Relaxed point defects in Al3NiCu (P3m1)

Each is one defect in a periodic cell, named by the atoms that it adds and removes. Nearby atoms may have rearranged, and its site needn't be the most stable one. Unless it was free, the lattice is the bulk crystal's, which may come from another functional.

One interstitial He atom (Al9Cu3HeNi3), relaxed in r2SCAN with the lattice free:
16
Lattice="0 -7.116 0 6.1627 10.6741 0 -8.2169 -14.2321 4.8808" pbc="T T T"
Al 0 0 0.05
Al 4.108 7.116 0.129
Al 2.054 3.558 0.299
Ni 0.006 -4.747 0.664
Ni 2.049 -1.19 0.664
Ni 4.108 2.379 0.664
Al -2.036 -5.899 1.669
Al -0.036 -2.372 1.669
Al 2.072 1.154 1.669
He 0 0 2.661
Al -4.052 -11.919 3.103
Al -2.133 -8.322 3.103
Al 0.022 -4.666 3.103
Cu -6.163 -13.033 4.126
Cu -4.119 -9.495 4.126
Cu -2.043 -5.936 4.126
